Relaxed crystal structures

Sr5CaO6 (C2/m), relaxed in r2SCAN:
{"group": "C2/m", "cell": {"a": 6.251, "b": 10.829, "c": 6.247, "beta": 109.48}, "sites": [["Sr", "2a", 0, 0, 0], ["Sr", "4g", 0, 0.3349, 0], ["Sr", "4h", 0, 0.1669, 0.5], ["Ca", "2d", 0, 0.5, 0.5], ["O", "4i", 0.2581, 0, 0.744], ["O", "8j", 0.2436, 0.3383, 0.7456]]}

BaSr5O6 (C2/m), relaxed in r2SCAN:
{"group": "C2/m", "cell": {"a": 6.405, "b": 11.094, "c": 6.397, "beta": 109.5}, "sites": [["Ba", "2a", 0, 0, 0], ["Sr", "2d", 0, 0.5, 0.5], ["Sr", "4g", 0, 0.3335, 0], ["Sr", "4h", 0, 0.1682, 0.5], ["O", "4i", 0.2595, 0, 0.7438], ["O", "8j", 0.2426, 0.3275, 0.7458]]}

BaSr4O5 (C2/m), relaxed in r2SCAN:
{"group": "C2/m", "cell": {"a": 12.295, "b": 3.698, "c": 9.095, "beta": 119.55}, "sites": [["Ba", "2a", 0, 0, 0], ["Sr", "4i", 0.1982, 0, 0.7963], ["Sr", "4i", 0.399, 0, 0.5952], ["O", "2c", 0, 0, 0.5], ["O", "4i", 0.2038, 0, 0.309], ["O", "4i", 0.3943, 0, 0.108]]}

RbSrBO3 (P63/mmc), relaxed in r2SCAN:
{"group": "P6_3/mmc", "cell": {"a": 5.715, "c": 6.638}, "sites": [["Rb", "2c", "1/3", "2/3", 0.25], ["Sr", "2a", 0, 0, 0], ["B", "2d", "1/3", "2/3", 0.75], ["O", "6h", 0.8073, 0.6146, 0.25]]}

Sr3SbBO3 (P63/mmc), relaxed in r2SCAN:
{"group": "P6_3/mmc", "cell": {"a": 5.344, "c": 13.673}, "sites": [["Sr", "2b", 0, 0, 0.25], ["Sr", "4f", "1/3", "2/3", 0.6112], ["Sb", "2a", 0, 0, 0], ["B", "2c", "1/3", "2/3", 0.25], ["O", "6h", 0.4829, 0.9658, 0.25]]}

Sr3(BO3)P (P63/mmc), relaxed in r2SCAN:
{"group": "P6_3/mmc", "cell": {"a": 5.262, "c": 12.742}, "sites": [["Sr", "2b", 0, 0, 0.25], ["Sr", "4f", "1/3", "2/3", 0.6009], ["P", "2a", 0, 0, 0], ["B", "2c", "1/3", "2/3", 0.25], ["O", "6h", 0.4845, 0.969, 0.25]]}

BaSr4O5 (I4/m), relaxed in r2SCAN:
{"group": "I4/m", "cell": {"a": 8.285, "c": 5.246}, "sites": [["Ba", "2a", 0, 0, 0], ["Sr", "8h", 0.1975, 0.3996, 0], ["O", "2b", 0, 0, 0.5], ["O", "8h", 0.3109, 0.1056, 0]]}
